Relaxed structures from a DFT study of Sb on Mo's site at the 1/2⟨111⟩ edge dislocation in Mo (Im-3m)

They can include metastable forms and reference structures, such as a clean host or a free molecule. Learned potentials proposed many of the starting structures, and made any amorphous part.

The defect in the dipole's cell (Mo608Sb), relaxed in PBEsol with the first 427 atoms held:
609
Lattice="39.4671 0 0 0.48 30.9928 -2.5555 0 0 7.6665" pbc="T T T"
Mo 0.737 15.525 -1.279
Mo 3.352 15.666 -1.283
Mo 16.553 15.688 -1.271
Mo 5.978 15.79 -1.285
Mo 13.926 15.808 -1.269
Mo 8.623 15.868 -1.281
Mo 11.278 15.875 -1.274
Mo 29.684 19.533 -1.282
Mo 27.104 19.623 -1.289
Mo 32.266 19.604 -1.273
Mo 24.531 19.795 -1.278
Mo 34.839 19.768 -1.281
Mo 37.435 19.928 -1.289
Mo 21.933 19.953 -1.27
Mo 0.596 20.058 -1.292
Mo 19.305 20.083 -1.265
Mo 3.249 20.169 -1.292
Mo 16.651 20.191 -1.264
Mo 5.921 20.255 -1.288
Mo 8.605 20.305 -1.281
Mo 11.294 20.31 -1.274
Mo 13.979 20.27 -1.267
Mo 27.971 24.166 -1.327
Mo 25.057 24.304 -1.307
Mo 22.265 24.427 -1.293
Mo 37.087 24.398 -1.264
Mo 19.516 24.539 -1.283
Mo 39.84 24.508 -1.276
Mo 3.116 24.606 -1.279
Mo 16.776 24.633 -1.279
Mo 5.853 24.684 -1.278
Mo 8.585 24.732 -1.278
Mo 11.314 24.739 -1.277
Mo 14.043 24.704 -1.277
Mo 28.253 28.445 -1.284
Mo 31.094 28.434 -1.273
Mo 33.944 28.545 -1.273
Mo 25.401 28.574 -1.285
Mo 22.545 28.731 -1.287
Mo 36.798 28.696 -1.271
Mo 39.632 28.833 -1.274
Mo 19.711 28.874 -1.284
Mo 2.982 28.958 -1.275
Mo 16.897 29.002 -1.282
Mo 5.782 29.067 -1.276
Mo 8.563 29.141 -1.276
Mo 14.105 29.103 -1.283
Mo 11.332 29.156 -1.281
Mo 31.349 24.154 -1.236
Mo 34.287 24.279 -1.249
Mo 7.921 9.15 -0.061
Mo 0.536 0.027 -0.001
Mo 17.433 0.123 -0.001
Mo 3.369 0.162 -0.002
Mo 6.193 0.287 -0.003
Mo 14.602 0.259 -0.001
Mo 8.998 0.365 -0.001
Mo 11.792 0.355 -0.001
Mo 37.024 4.211 -0.005
Mo 0.342 4.321 -0.009
Mo 3.151 4.448 -0.015
Mo 6.005 4.602 -0.018
Mo 14.806 4.567 0.015
Mo 11.882 4.737 0
Mo 8.942 4.756 -0.001
Mo 36.887 8.604 0.007
Mo 39.581 8.703 0.005
Mo 2.783 8.817 0
Mo 5.402 8.957 -0.021
Mo 10.372 9.237 0.008
Mo 36.768 13.08 0.011
Mo 39.395 13.207 0.009
Mo 2.541 13.349 0.006
Mo 5.145 13.5 0.004
Mo 7.76 13.626 0.002
Mo 13.021 13.609 -0.001
Mo 10.391 13.67 0
Mo 34.056 17.456 -0.006
Mo 36.662 17.604 -0.008
Mo 39.271 17.75 -0.011
Mo 2.426 17.883 -0.013
Mo 18.353 17.864 0.012
Mo 5.066 17.995 -0.012
Mo 15.719 17.981 0.014
Mo 7.724 18.072 -0.007
Mo 10.396 18.096 0.002
Mo 13.065 18.064 0.01
Mo 28.889 21.777 -0.039
Mo 31.322 21.8 0.047
Mo 26.404 21.953 -0.046
Mo 33.816 21.99 0.031
Mo 23.836 22.123 -0.01
Mo 36.407 22.143 0.001
Mo 21.19 22.253 0.002
Mo 39.064 22.264 -0.007
Mo 2.286 22.367 -0.008
Mo 15.813 22.448 0.007
Mo 18.508 22.36 0.006
Mo 4.986 22.452 -0.007
Mo 7.693 22.509 -0.004
Mo 10.401 22.529 0.001
Mo 13.109 22.507 0.004
Mo 30.154 26.221 -0.002
Mo 27.205 26.314 -0.014
Mo 33.105 26.345 0.016
Mo 24.314 26.489 -0.017
Mo 35.979 26.508 0.014
Mo 21.483 26.634 -0.013
Mo 38.8 26.642 0.008
Mo 2.124 26.756 0.004
Mo 18.688 26.756 -0.007
Mo 4.898 26.854 0.002
Mo 7.657 26.924 0.001
Mo 10.407 26.95 0
Mo 13.156 26.926 -0.003
Mo 15.914 26.857 -0.004
Mo 32.944 30.681 0
Mo 35.763 30.797 -0.001
Mo 38.594 30.931 -0.001
Mo 12.836 9.119 0.058
Mo 4.847 6.682 1.25
Mo 7.726 6.818 1.226
Mo 26.007 24.257 1.242
Mo 36.157 2.006 1.274
Mo 38.969 2.127 1.272
Mo 2.33 2.26 1.269
Mo 5.179 2.408 1.269
Mo 8.033 2.543 1.271
Mo 13.721 2.477 1.281
Mo 10.875 2.571 1.279
Mo 36.044 6.367 1.277
Mo 38.785 6.46 1.275
Mo 2.066 6.567 1.267
Mo 14.068 6.742 1.31
Mo 11.056 6.852 1.3
Mo 35.934 10.801 1.29
Mo 38.594 10.906 1.29
Mo 1.764 11.03 1.288
Mo 4.369 11.178 1.281
Mo 6.945 11.353 1.271
Mo 12.107 11.42 1.286
Mo 9.524 11.462 1.274
Mo 35.846 15.293 1.283
Mo 38.463 15.43 1.279
Mo 1.608 15.573 1.275
Mo 4.225 15.71 1.271
Mo 6.857 15.822 1.271
Mo 14.804 15.772 1.287
Mo 9.509 15.879 1.276
Mo 12.163 15.86 1.284
Mo 30.546 19.54 1.279
Mo 27.963 19.579 1.267
Mo 25.39 19.734 1.272
Mo 33.125 19.651 1.282
Mo 35.701 19.825 1.271
Mo 22.803 19.905 1.283
Mo 20.184 20.042 1.288
Mo 38.308 19.973 1.265
Mo 1.477 20.097 1.264
Mo 4.138 20.201 1.263
Mo 14.872 20.248 1.29
Mo 17.538 20.157 1.291
Mo 6.814 20.276 1.27
Mo 9.502 20.311 1.276
Mo 12.19 20.302 1.284
Mo 29.027 24.149 1.255
Mo 32.351 24.185 1.327
Mo 35.228 24.321 1.302
Mo 23.188 24.387 1.257
Mo 38.007 24.436 1.286
Mo 1.288 24.542 1.279
Mo 20.43 24.503 1.27
Mo 4.029 24.635 1.277
Mo 17.689 24.604 1.276
Mo 6.765 24.704 1.276
Mo 9.495 24.739 1.278
Mo 12.223 24.732 1.278
Mo 14.953 24.684 1.278
Mo 29.2 28.429 1.274
Mo 26.354 28.522 1.272
Mo 32.042 28.46 1.282
Mo 34.896 28.595 1.284
Mo 23.495 28.68 1.269
Mo 37.745 28.743 1.284
Mo 20.653 28.828 1.27
Mo 1.106 28.876 1.282
Mo 3.917 28.997 1.28
Mo 17.833 28.961 1.272
Mo 6.712 29.097 1.28
Mo 12.255 29.145 1.275
Mo 15.033 29.074 1.272
Mo 9.486 29.154 1.278
Mo 37.95 4.246 2.55
Mo 1.275 4.361 2.545
Mo 4.096 4.495 2.539
Mo 6.971 4.659 2.537
Mo 6.254 9.014 2.521
Mo 8.748 9.203 2.507
Mo 34.926 17.504 2.549
Mo 37.531 17.654 2.547
Mo 0.676 17.796 2.544
Mo 3.303 17.923 2.542
Mo 5.95 18.025 2.544
Mo 29.695 21.763 2.547
Mo 27.233 21.879 2.495
Mo 24.703 22.072 2.538
Mo 0.491 22.3 2.548
Mo 3.185 22.398 2.547
Mo 5.887 22.475 2.549
Mo 25.269 26.432 2.539
Mo 22.421 26.589 2.541
Mo 19.617 26.718 2.547
Mo 1.48 0.072 2.554
Mo 4.312 0.206 2.554
Mo 15.544 0.216 2.554
Mo 7.13 0.321 2.553
Mo 12.727 0.331 2.556
Mo 9.93 0.373 2.554
Mo 35.176 4.148 2.552
Mo 12.871 4.684 2.567
Mo 9.923 4.78 2.555
Mo 37.787 8.635 2.562
Mo 1.008 8.739 2.56
Mo 3.665 8.86 2.552
Mo 13.665 9.045 2.599
Mo 11.18 9.222 2.593
Mo 37.646 13.12 2.566
Mo 0.801 13.253 2.564
Mo 3.409 13.399 2.561
Mo 6.015 13.547 2.559
Mo 13.892 13.569 2.553
Mo 8.635 13.652 2.557
Mo 11.269 13.661 2.556
Mo 32.312 17.377 2.552
Mo 19.227 17.82 2.566
Mo 16.6 17.945 2.569
Mo 13.952 18.041 2.567
Mo 8.614 18.086 2.55
Mo 11.287 18.092 2.56
Mo 32.148 21.854 2.614
Mo 34.668 22.046 2.574
Mo 22.076 22.214 2.556
Mo 37.289 22.186 2.553
Mo 19.405 22.326 2.561
Mo 16.712 22.421 2.562
Mo 8.596 22.52 2.553
Mo 11.304 22.526 2.557
Mo 14.012 22.491 2.56
Mo 31.135 26.246 2.554
Mo 28.195 26.261 2.554
Mo 34.071 26.401 2.572
Mo 36.924 26.555 2.568
Mo 39.732 26.682 2.562
Mo 3.05 26.791 2.558
Mo 16.837 26.826 2.55
Mo 5.819 26.882 2.557
Mo 8.574 26.938 2.556
Mo 11.323 26.948 2.554
Mo 14.074 26.907 2.552
Mo 33.881 30.716 2.556
Mo 36.706 30.841 2.555
Mo 39.539 30.976 2.555
Mo 34.292 1.935 3.829
Mo 37.092 2.045 3.829
Mo 0.443 2.17 3.827
Mo 3.277 2.308 3.824
Mo 14.674 2.425 3.839
Mo 6.132 2.458 3.825
Mo 8.98 2.568 3.826
Mo 11.822 2.555 3.837
Mo 36.957 6.397 3.832
Mo 0.233 6.494 3.828
Mo 2.987 6.605 3.816
Mo 5.788 6.724 3.801
Mo 8.73 6.847 3.791
Mo 36.823 10.834 3.845
Mo 39.476 10.945 3.845
Mo 2.636 11.076 3.842
Mo 5.231 11.236 3.833
Mo 7.805 11.399 3.826
Mo 12.967 11.376 3.841
Mo 10.387 11.468 3.835
Mo 34.094 15.213 3.839
Mo 36.719 15.337 3.837
Mo 39.334 15.478 3.833
Mo 2.48 15.62 3.828
Mo 15.679 15.732 3.841
Mo 5.101 15.752 3.825
Mo 7.739 15.848 3.828
Mo 13.045 15.837 3.841
Mo 10.394 15.881 3.835
Mo 28.822 19.548 3.825
Mo 31.406 19.565 3.838
Mo 26.245 19.673 3.825
Mo 33.982 19.707 3.835
Mo 23.668 19.852 3.836
Mo 36.566 19.879 3.825
Mo 21.06 19.999 3.843
Mo 39.184 20.016 3.82
Mo 2.362 20.134 3.819
Mo 18.423 20.121 3.846
Mo 5.028 20.23 3.821
Mo 15.762 20.221 3.846
Mo 7.709 20.293 3.827
Mo 10.398 20.313 3.834
Mo 13.085 20.288 3.841
Mo 30.25 24.149 3.846
Mo 26.979 24.205 3.786
Mo 24.119 24.346 3.808
Mo 21.346 24.466 3.824
Mo 38.925 24.473 3.838
Mo 2.202 24.575 3.833
Mo 18.602 24.572 3.83
Mo 4.942 24.661 3.832
Mo 7.675 24.72 3.832
Mo 10.405 24.741 3.833
Mo 13.133 24.72 3.833
Mo 15.864 24.66 3.832
Mo 30.148 28.426 3.835
Mo 27.305 28.478 3.828
Mo 32.991 28.498 3.837
Mo 24.448 28.627 3.825
Mo 35.848 28.646 3.84
Mo 21.598 28.781 3.825
Mo 38.689 28.789 3.839
Mo 2.045 28.918 3.836
Mo 18.771 28.919 3.827
Mo 4.851 29.034 3.835
Mo 15.964 29.04 3.828
Mo 7.638 29.122 3.835
Mo 13.179 29.128 3.829
Mo 10.409 29.159 3.832
Mo 12.106 6.833 3.881
Mo 33.33 24.232 3.87
Mo 36.161 24.359 3.853
Mo 2.425 0.117 5.11
Mo 5.254 0.248 5.109
Mo 16.488 0.17 5.109
Mo 8.065 0.348 5.109
Mo 13.663 0.298 5.111
Mo 10.86 0.369 5.109
Mo 36.099 4.179 5.106
Mo 38.878 4.283 5.103
Mo 2.211 4.403 5.099
Mo 5.047 4.546 5.093
Mo 13.843 4.626 5.127
Mo 7.948 4.712 5.099
Mo 10.895 4.772 5.108
Mo 38.685 8.668 5.117
Mo 1.898 8.776 5.114
Mo 4.54 8.907 5.101
Mo 7.095 9.082 5.061
Mo 9.574 9.234 5.087
Mo 35.888 13.042 5.121
Mo 38.521 13.163 5.121
Mo 1.672 13.3 5.119
Mo 4.277 13.45 5.115
Mo 14.762 13.523 5.107
Mo 6.886 13.59 5.114
Mo 12.146 13.64 5.111
Mo 9.513 13.667 5.112
Mo 33.185 17.413 5.106
Mo 35.794 17.554 5.105
Mo 38.4 17.703 5.101
Mo 1.55 17.84 5.099
Mo 17.478 17.906 5.124
Mo 4.184 17.96 5.098
Mo 14.837 18.013 5.123
Mo 6.836 18.051 5.101
Mo 9.504 18.094 5.109
Mo 12.177 18.081 5.118
Mo 28.059 21.819 5.053
Mo 30.495 21.768 5.135
Mo 25.558 22.018 5.081
Mo 35.532 22.096 5.119
Mo 22.958 22.17 5.108
Mo 38.174 22.226 5.106
Mo 1.388 22.334 5.103
Mo 20.299 22.291 5.116
Mo 4.085 22.426 5.103
Mo 17.611 22.392 5.118
Mo 6.79 22.494 5.105
Mo 9.499 22.527 5.11
Mo 12.207 22.519 5.113
Mo 14.913 22.471 5.117
Mo 29.181 26.228 5.112
Mo 32.129 26.291 5.121
Mo 26.233 26.372 5.093
Mo 23.365 26.541 5.095
Mo 35.029 26.457 5.126
Mo 37.864 26.6 5.121
Mo 1.196 26.72 5.116
Mo 20.548 26.677 5.101
Mo 3.974 26.824 5.113
Mo 17.761 26.792 5.105
Mo 6.739 26.905 5.112
Mo 9.491 26.947 5.111
Mo 12.239 26.94 5.108
Mo 14.993 26.884 5.107
Mo 32.009 30.654 5.112
Mo 34.821 30.755 5.111
Mo 37.65 30.886 5.111
Mo 12.011 9.179 5.168
Mo 32.975 21.922 5.159
Mo 6.746 6.771 6.35
Mo 35.223 1.969 6.385
Mo 38.03 2.085 6.383
Mo 1.385 2.214 6.382
Mo 4.227 2.357 6.38
Mo 15.628 2.372 6.396
Mo 7.084 2.505 6.384
Mo 12.77 2.521 6.391
Mo 9.927 2.575 6.386
Mo 37.871 6.428 6.387
Mo 1.149 6.53 6.381
Mo 3.913 6.644 6.367
Mo 13.098 6.794 6.433
Mo 9.837 6.851 6.375
Mo 37.71 10.868 6.401
Mo 0.888 10.987 6.401
Mo 3.505 11.125 6.396
Mo 6.089 11.297 6.385
Mo 13.826 11.325 6.396
Mo 8.665 11.438 6.381
Mo 11.248 11.452 6.396
Mo 34.971 15.251 6.394
Mo 37.592 15.383 6.391
Mo 19.164 15.55 -1.276
Mo 26.005 4.081 0.007
Mo 28.746 4.057 -0.001
Mo 31.503 4.06 -0.002
Mo 34.256 4.12 -0.004
Mo 23.234 4.164 0.007
Mo 20.456 4.278 0.008
Mo 17.652 4.409 0.012
Mo 26.09 8.506 0.049
Mo 28.777 8.474 0.015
Mo 31.481 8.482 0
Mo 34.187 8.527 0.006
Mo 23.358 8.579 -0.017
Mo 20.66 8.674 -0.004
Mo 17.995 8.784 -0.006
Mo 15.364 8.926 0.017
Mo 28.78 12.904 -0.008
Mo 31.461 12.919 0.004
Mo 26.124 12.97 -0.009
Mo 34.122 12.978 0.009
Mo 23.469 13.061 -0.015
Mo 20.842 13.182 -0.012
Mo 18.231 13.321 -0.009
Mo 15.63 13.475 -0.004
Mo 28.803 17.34 -0.001
Mo 26.178 17.435 -0.001
Mo 31.437 17.351 -0.003
Mo 23.573 17.577 0.003
Mo 20.967 17.731 0.007
Mo 30.148 30.624 0
Mo 27.349 30.666 -0.002
Mo 24.531 30.778 0.001
Mo 21.696 30.923 -0.002
Mo 27.825 1.845 1.276
Mo 30.59 1.846 1.276
Mo 25.04 1.926 1.282
Mo 33.365 1.904 1.274
Mo 22.236 2.029 1.286
Mo 19.42 2.169 1.285
Mo 16.578 2.317 1.284
Mo 25.121 6.3 1.279
Mo 27.862 6.26 1.277
Mo 30.583 6.26 1.276
Mo 33.312 6.297 1.277
Mo 22.374 6.389 1.279
Mo 19.64 6.494 1.284
Mo 16.883 6.611 1.296
Mo 27.892 10.708 1.27
Mo 30.575 10.692 1.276
Mo 33.261 10.727 1.285
Mo 25.2 10.769 1.264
Mo 22.523 10.852 1.262
Mo 19.882 10.958 1.265
Mo 17.265 11.095 1.27
Mo 14.68 11.264 1.281
Mo 27.914 15.149 1.267
Mo 30.565 15.124 1.277
Mo 25.268 15.226 1.267
Mo 33.216 15.182 1.283
Mo 22.643 15.365 1.272
Mo 20.034 15.5 1.277
Mo 17.424 15.644 1.283
Mo 21.558 8.64 2.531
Mo 24.231 8.554 2.496
Mo 27.01 12.945 2.542
Mo 24.348 13.031 2.535
Mo 21.722 13.129 2.543
Mo 19.1 13.274 2.545
Mo 18.377 0.074 2.554
Mo 29.669 4.047 2.554
Mo 24.156 4.132 2.556
Mo 26.921 4.065 2.555
Mo 32.419 4.077 2.553
Mo 21.393 4.248 2.563
Mo 18.588 4.362 2.565
Mo 15.761 4.51 2.571
Mo 26.967 8.493 2.558
Mo 29.681 8.473 2.551
Mo 32.381 8.493 2.561
Mo 35.092 8.55 2.56
Mo 18.878 8.746 2.551
Mo 16.234 8.875 2.562
Mo 29.679 12.908 2.552
Mo 32.349 12.932 2.561
Mo 35.007 13.009 2.566
Mo 16.497 13.423 2.55
Mo 29.683 17.335 2.554
Mo 27.052 17.392 2.554
Mo 24.441 17.53 2.558
Mo 21.839 17.679 2.561
Mo 28.284 30.642 2.554
Mo 31.075 30.636 2.556
Mo 25.473 30.738 2.554
Mo 22.64 30.874 2.556
Mo 28.743 1.844 3.833
Mo 25.971 1.892 3.836
Mo 31.514 1.858 3.83
Mo 23.175 1.993 3.838
Mo 20.359 2.122 3.84
Mo 17.528 2.267 3.84
Mo 26.057 6.24 3.805
Mo 28.773 6.254 3.827
Mo 31.492 6.269 3.834
Mo 34.222 6.317 3.832
Mo 23.294 6.363 3.833
Mo 20.547 6.454 3.831
Mo 17.808 6.573 3.847
Mo 28.791 10.698 3.823
Mo 31.471 10.698 3.837
Mo 34.154 10.749 3.842
Mo 23.414 10.818 3.814
Mo 26.112 10.783 3.792
Mo 20.757 10.924 3.815
Mo 18.135 11.044 3.825
Mo 15.537 11.205 3.83
Mo 28.794 15.126 3.827
Mo 31.45 15.136 3.834
Mo 26.147 15.196 3.822
Mo 23.517 15.315 3.824
Mo 20.902 15.455 3.831
Mo 18.294 15.596 3.837
Mo 15.013 6.693 3.859
Mo 19.324 0.027 5.109
Mo 27.844 4.05 5.114
Mo 25.081 4.097 5.114
Mo 30.586 4.051 5.11
Mo 33.338 4.096 5.109
Mo 22.306 4.199 5.114
Mo 19.524 4.32 5.119
Mo 16.708 4.457 5.125
Sb 25.163 8.526 5.106
Mo 27.938 8.482 5.117
Mo 30.584 8.474 5.113
Mo 33.294 8.508 5.115
Mo 22.392 8.612 5.093
Mo 35.986 8.576 5.118
Mo 19.764 8.708 5.102
Mo 17.103 8.828 5.112
Mo 14.513 8.982 5.138
Mo 27.901 12.929 5.104
Mo 30.57 12.909 5.112
Mo 25.234 13.005 5.096
Mo 33.238 12.952 5.119
Mo 22.586 13.107 5.095
Mo 19.969 13.227 5.099
Mo 17.363 13.372 5.104
Mo 30.558 17.335 5.11
Mo 27.927 17.361 5.109
Mo 25.309 17.477 5.112
Mo 22.705 17.63 5.116
Mo 20.099 17.774 5.119
Mo 29.214 30.631 5.112
Mo 26.411 30.696 5.109
Mo 23.586 30.826 5.111
Mo 20.747 30.968 5.11
Mo 29.669 1.839 6.387
Mo 26.898 1.868 6.392
Mo 32.437 1.879 6.385
Mo 24.109 1.956 6.393
Mo 21.304 2.08 6.394
Mo 18.474 2.216 6.396
Mo 24.186 6.286 6.419
Mo 26.948 6.273 6.391
Mo 29.682 6.252 6.393
Mo 32.4 6.282 6.386
Mo 35.136 6.34 6.389
Mo 21.459 6.422 6.395
Mo 18.724 6.533 6.395
Mo 15.953 6.652 6.412
Mo 26.989 10.715 6.38
Mo 29.684 10.695 6.391
Mo 32.364 10.708 6.391
Mo 24.289 10.834 6.4
Mo 35.047 10.775 6.4
Mo 21.636 10.886 6.378
Mo 19.007 11 6.375
Mo 16.4 11.147 6.384
Mo 29.682 15.123 6.384
Mo 27.029 15.167 6.379
Mo 32.334 15.155 6.392
Mo 24.391 15.272 6.379
Mo 21.775 15.403 6.384

The defect in the perfect supercell (Mo215Sb), relaxed in PBEsol with the first 40 atoms held:
216
Lattice="21.6841 0 0 10.8421 19.9182 3.8332 0 0 7.6665" pbc="T T T"
Mo 13.553 0 0
Mo 14.456 0 2.556
Mo 14.456 8.853 2.556
Mo 9.035 13.279 2.556
Mo 11.746 13.279 2.556
Mo 14.456 13.279 2.556
Mo 17.167 13.279 2.556
Mo 13.553 2.213 3.833
Mo 13.553 6.639 3.833
Mo 13.553 11.066 3.833
Mo 21.684 15.492 3.833
Mo 24.395 15.492 3.833
Mo 27.105 15.492 3.833
Mo 12.649 0 5.111
Mo 12.649 8.853 5.111
Mo 9.939 13.279 5.111
Mo 12.649 13.279 5.111
Mo 15.36 13.279 5.111
Mo 18.07 13.279 5.111
Mo 23.491 17.705 5.111
Mo 26.202 17.705 5.111
Mo 11.746 11.066 6.389
Mo 14.456 11.066 6.389
Mo 19.877 15.492 6.389
Mo 22.588 15.492 6.389
Mo 25.298 15.492 6.389
Mo 28.009 15.492 6.389
Mo 13.553 8.853 7.667
Mo 10.842 13.279 7.667
Mo 13.553 13.279 7.667
Mo 16.263 13.279 7.667
Mo 24.395 17.705 7.667
Mo 12.649 11.066 8.944
Mo 15.36 11.066 8.944
Mo 20.781 15.492 8.944
Mo 23.491 15.492 8.944
Mo 26.202 15.492 8.944
Mo 28.912 15.492 8.944
Mo 22.588 17.705 10.222
Mo 25.298 17.705 10.222
Mo 10.844 -0.001 0.001
Mo 16.261 0 -0.001
Mo 1.785 2.158 1.308
Mo 4.52 2.211 1.279
Mo 7.24 2.204 1.284
Mo 9.94 2.215 1.276
Mo 12.652 2.211 1.279
Mo 15.357 2.212 1.278
Mo 18.066 2.212 1.276
Mo 20.767 2.205 1.282
Mo 7.24 6.646 1.284
Mo 12.652 6.641 1.278
Mo 15.357 6.641 1.278
Mo 20.766 6.647 1.281
Mo 23.47 6.691 1.308
Mo 22.582 4.426 2.547
Mo 6.32 0.005 2.555
Mo 11.746 0 2.555
Mo 3.643 4.426 2.612
Mo 6.332 4.428 2.572
Mo 9.038 4.425 2.555
Mo 11.748 4.426 2.556
Mo 14.454 4.426 2.556
Mo 17.167 4.427 2.553
Mo 19.868 4.427 2.558
Mo 6.321 8.847 2.553
Mo 9.038 8.856 2.557
Mo 11.747 8.853 2.555
Mo 17.165 8.854 2.556
Mo 19.875 8.858 2.555
Mo 22.583 8.861 2.557
Mo 25.303 8.865 2.56
Mo 22.587 13.28 2.555
Mo 28.009 13.279 2.556
Mo 2.709 2.195 3.834
Mo 5.434 2.203 3.834
Mo 8.136 2.211 3.832
Mo 10.845 2.213 3.833
Mo 16.261 2.213 3.834
Mo 18.97 2.211 3.834
Mo 21.673 2.204 3.832
Mo 5.433 6.649 3.834
Mo 8.136 6.642 3.833
Mo 10.845 6.64 3.833
Mo 16.26 6.64 3.833
Mo 18.97 6.642 3.834
Mo 21.672 6.65 3.833
Mo 24.396 6.658 3.833
Mo 8.133 11.067 3.833
Mo 10.843 11.066 3.834
Mo 16.261 11.066 3.833
Mo 18.973 11.068 3.833
Mo 21.68 11.076 3.837
Mo 24.394 11.064 3.833
Mo 27.109 11.074 3.831
Mo 10.841 15.49 3.834
Mo 13.554 15.491 3.834
Mo 16.264 15.49 3.834
Mo 18.974 15.492 3.835
Mo 29.816 15.491 3.832
Mo 13.553 19.901 3.834
Mo 16.27 19.909 3.838
Mo 18.977 19.916 3.834
Mo 29.813 19.915 3.833
Mo 32.518 19.908 3.832
Mo 9.941 -0.001 5.111
Mo 15.359 0 5.112
Mo 20.785 0.005 5.113
Mo 4.524 4.427 5.12
Mo 7.238 4.426 5.109
Mo 9.939 4.426 5.113
Mo 12.652 4.426 5.111
Mo 15.358 4.426 5.111
Mo 18.067 4.427 5.111
Mo 20.774 4.425 5.094
Mo 23.462 4.427 5.055
Mo 20.785 8.848 5.112
Mo 7.232 8.857 5.111
Mo 9.942 8.855 5.111
Mo 15.36 8.853 5.112
Mo 18.067 8.857 5.109
Mo 23.485 8.865 5.105
Mo 26.207 8.863 5.109
Mo 7.23 13.281 5.112
Mo 20.78 13.278 5.11
Mo 23.492 13.284 5.111
Mo 26.202 13.281 5.111
Mo 9.938 17.703 5.112
Mo 12.649 17.702 5.112
Mo 15.362 17.702 5.11
Mo 18.075 17.703 5.111
Mo 20.782 17.703 5.112
Mo 28.91 17.703 5.111
Mo 3.636 2.161 6.359
Mo 6.339 2.206 6.385
Mo 9.039 2.212 6.39
Mo 11.749 2.212 6.388
Mo 14.453 2.211 6.388
Mo 17.165 2.214 6.39
Mo 19.866 2.207 6.383
Mo 22.583 2.207 6.388
Mo 6.339 6.648 6.385
Mo 9.04 6.641 6.391
Mo 11.749 6.641 6.388
Mo 14.453 6.642 6.388
Mo 17.165 6.638 6.39
Mo 19.865 6.649 6.382
Mo 22.585 6.642 6.387
Mo 25.32 6.695 6.359
Mo 6.325 11.068 6.388
Mo 9.037 11.068 6.389
Mo 17.166 11.068 6.388
Mo 19.873 11.068 6.389
Mo 22.585 11.069 6.39
Mo 25.299 11.069 6.388
Mo 9.034 15.49 6.388
Mo 11.746 15.49 6.389
Mo 14.455 15.487 6.389
Mo 17.167 15.493 6.39
Mo 11.74 19.909 6.391
Mo 14.462 19.906 6.395
Mo 19.881 19.914 6.391
Mo 28.006 19.916 6.389
Mo 30.716 19.914 6.389
Sb 2.711 4.426 7.667
Mo 5.493 4.426 7.675
Mo 8.141 4.427 7.67
Mo 10.851 4.426 7.667
Mo 13.553 4.426 7.667
Mo 16.254 4.427 7.666
Mo 18.964 4.426 7.663
Mo 21.613 4.427 7.658
Mo 5.429 8.863 7.668
Mo 8.135 8.856 7.667
Mo 10.844 8.853 7.668
Mo 16.261 8.854 7.666
Mo 18.97 8.855 7.666
Mo 21.677 8.862 7.662
Mo 24.394 8.87 7.666
Mo 8.132 13.28 7.668
Mo 18.973 13.279 7.665
Mo 21.683 13.281 7.665
Mo 24.394 13.28 7.666
Mo 27.106 13.281 7.666
Mo 10.838 17.697 7.669
Mo 13.553 17.707 7.667
Mo 16.267 17.695 7.663
Mo 18.975 17.703 7.667
Mo 21.686 17.705 7.667
Mo 27.104 17.705 7.665
Mo 29.815 17.704 7.667
Mo 4.522 6.646 8.945
Mo 9.941 6.639 8.943
Mo 18.067 6.641 8.943
Mo 7.232 11.069 8.944
Mo 9.941 11.067 8.945
Mo 18.068 11.068 8.945
Mo 20.78 11.067 8.945
Mo 23.49 11.07 8.945
Mo 26.203 11.07 8.944
Mo 9.939 15.492 8.944
Mo 12.65 15.487 8.947
Mo 15.361 15.491 8.945
Mo 18.072 15.489 8.946
Mo 12.645 19.906 8.94
Mo 15.365 19.91 8.943
Mo 18.072 19.913 8.945
Mo 28.91 19.915 8.943
Mo 19.875 13.282 10.221
Mo 25.298 13.284 10.22
Mo 11.744 17.701 10.223
Mo 14.458 17.701 10.222
Mo 17.167 17.704 10.221
Mo 19.879 17.703 10.222
Mo 28.007 17.704 10.221
Mo 30.716 17.702 10.223
